Relaxed surfaces of ThLa5AlGe5 (P21/m)

Miller indices refer to the conventional cell with roughly a = 9.0 Å, b = 12.3 Å, c = 6.1 Å, beta = 111.8°. A slab's termination, or an adsorbate's site, needn't be the most stable one. Unless it was free, the lattice is the bulk crystal's, which may come from another functional.

A (001) slab (4 Al, 20 Ge, 20 La and 4 Th atoms), relaxed in RPBE:
48
Lattice="9.2344 0 0 0 12.6267 0 0 0 24.6571" pbc="T T F"
La 2.258 7.334 7.901
La 6.971 7.317 7.867
La 2.258 11.606 7.901
La 6.971 11.623 7.867
La 2.37 3.157 7.97
Th 6.855 3.157 8.116
Al 4.629 9.47 8.515
Ge 9.224 9.47 8.484
Ge 4.631 1.05 8.564
Ge 9.207 1.114 8.567
Ge 9.207 5.199 8.567
Ge 4.631 5.264 8.564
Al 9.229 3.157 10.298
Ge 9.212 7.346 10.339
Ge 4.637 7.438 10.252
Ge 4.637 11.502 10.252
Ge 9.212 11.594 10.339
Ge 4.615 3.157 10.553
Th 6.962 9.47 10.926
La 2.273 9.47 10.988
La 2.34 1.025 11.065
La 6.883 1.036 11.09
La 2.34 5.288 11.065
La 6.883 5.277 11.09
La 4.652 7.349 13.567
La 9.195 7.339 13.592
La 4.652 11.591 13.567
La 9.195 11.601 13.592
La 0.028 3.157 13.669
Th 4.573 3.157 13.731
Ge 6.92 9.47 14.104
Ge 2.323 1.033 14.318
Ge 2.323 5.281 14.318
Ge 6.898 1.125 14.405
Ge 6.898 5.189 14.405
Al 2.305 9.47 14.359
Al 6.906 3.157 16.142
Ge 2.328 7.428 16.09
Ge 6.903 7.363 16.093
Ge 2.328 11.512 16.09
Ge 6.903 11.577 16.093
Ge 2.311 3.157 16.173
Th 4.68 9.47 16.541
La 9.165 9.47 16.687
La 0.042 1.021 16.756
La 4.564 1.003 16.79
La 0.042 5.292 16.756
La 4.564 5.31 16.79

A (001) slab with N added as an adsorbate (4 Al, 20 Ge, 20 La, 1 N and 4 Th atoms), relaxed in RPBE with the first 24 atoms held:
49
Lattice="9.2344 0 0 0 12.6267 0 0 0 24.6571" pbc="T T F"
La 6.971 7.317 6.617
La 6.971 11.623 6.617
La 2.37 3.157 6.72
La 2.258 7.334 6.651
La 2.258 11.606 6.651
Th 6.855 3.157 6.866
Ge 9.224 9.47 7.234
Ge 4.631 1.05 7.314
Ge 9.207 1.114 7.317
Ge 9.207 5.199 7.317
Ge 4.631 5.264 7.314
Al 4.629 9.47 7.265
Al 9.229 3.157 9.048
Ge 4.637 7.438 9.002
Ge 4.637 11.502 9.002
Ge 9.212 7.346 9.089
Ge 9.212 11.594 9.089
Ge 4.615 3.157 9.303
La 2.273 9.47 9.738
Th 6.962 9.47 9.676
La 2.34 1.025 9.815
La 6.883 1.036 9.84
La 2.34 5.288 9.815
La 6.883 5.277 9.84
La 4.646 7.331 12.339
La 9.207 7.354 12.333
La 4.646 11.609 12.339
La 9.207 11.586 12.333
La 9.193 3.157 12.395
Th 4.629 3.157 12.602
Ge 6.912 9.47 12.825
Ge 6.959 1.046 13.134
Ge 2.31 1.061 13.127
Ge 2.31 5.252 13.127
Ge 6.959 5.268 13.134
Al 2.319 9.47 13.085
Ge 6.897 7.402 14.827
Ge 2.304 7.457 14.82
Ge 2.304 11.483 14.82
Ge 6.897 11.538 14.827
Ge 1.985 3.157 14.899
N 5.042 3.157 14.926
Al 6.984 3.157 14.917
Th 4.674 9.47 15.284
La 9.17 9.47 15.441
La 9.227 0.953 15.543
La 9.227 5.361 15.543
La 4.538 1.035 15.603
La 4.538 5.278 15.603

A (001) slab with N added as an adsorbate (4 Al, 20 Ge, 20 La, 1 N and 4 Th atoms), relaxed in RPBE with the first 24 atoms held:
49
Lattice="9.2344 0 0 0 12.6267 0 0 0 24.6571" pbc="T T F"
La 6.971 7.317 6.617
La 6.971 11.623 6.617
La 2.37 3.157 6.72
La 2.258 7.334 6.651
La 2.258 11.606 6.651
Th 6.855 3.157 6.866
Ge 9.224 9.47 7.234
Ge 4.631 1.05 7.314
Ge 9.207 1.114 7.317
Ge 9.207 5.199 7.317
Ge 4.631 5.264 7.314
Al 4.629 9.47 7.265
Al 9.229 3.157 9.048
Ge 4.637 7.438 9.002
Ge 4.637 11.502 9.002
Ge 9.212 7.346 9.089
Ge 9.212 11.594 9.089
Ge 4.615 3.157 9.303
La 2.273 9.47 9.738
Th 6.962 9.47 9.676
La 2.34 1.025 9.815
La 6.883 1.036 9.84
La 2.34 5.288 9.815
La 6.883 5.277 9.84
La 9.199 7.334 12.344
La 4.652 7.363 12.3
La 4.652 11.577 12.3
La 9.199 11.606 12.344
La 0.004 3.157 12.469
Th 4.621 3.157 12.493
Ge 6.922 9.47 12.831
Ge 2.327 1.044 13.05
Ge 2.327 5.269 13.05
Ge 6.901 1.071 13.12
Ge 6.901 5.242 13.12
Al 2.3 9.47 13.062
Al 6.751 3.157 14.821
Ge 6.903 7.394 14.828
Ge 2.335 7.462 14.789
Ge 2.335 11.478 14.789
Ge 6.903 11.546 14.828
Ge 2.444 3.157 14.855
Th 4.668 9.47 15.283
La 9.169 9.47 15.421
La 4.52 0.924 15.517
La 4.52 5.389 15.517
La 0.047 1.124 15.567
La 0.047 5.19 15.567
N 8.35 3.157 15.765
